Relaxed structures from a DFT study of gaseous Si(SiH3)Cl; name: chloro(silyl)silicon

They can include metastable forms and fragments. An ion may have rearranged or come apart. Learned potentials proposed many of the starting structures.

The neutral form of Si(SiH3)Cl (1 Cl, 3 H and 2 Si atoms, singlet), relaxed in ωB97X-D3(BJ):
6
pbc="F F F"
Si -0.594 -1.2 -1.303
Si 0.201 -0.043 0.63
H 1.461 0.662 0.276
H 0.466 -0.937 1.79
H -0.82 0.962 1.028
Cl -0.714 0.556 -2.42

The cation of Si(SiH3)Cl (1 Cl, 3 H and 2 Si atoms, charge +1, doublet), relaxed in ωB97X-D3(BJ):
6
pbc="F F F"
Si -1.142 0.384 -1.179
Si 0.182 -0.054 0.83
H 1.287 0.897 0.601
H 0.505 -1.478 0.618
H -0.721 0.252 1.949
Cl -0.112 -0.002 -2.819

The anion of Si(SiH3)Cl (1 Cl, 3 H and 2 Si atoms, charge -1, doublet), relaxed in ωB97X-D3(BJ):
6
pbc="F F F"
Si -0.702 -0.864 -1.545
Si 0.147 -0.199 0.543
H 1.533 0.388 0.548
H 0.248 -1.356 1.506
H -0.656 0.823 1.3
Cl -0.57 1.208 -2.352
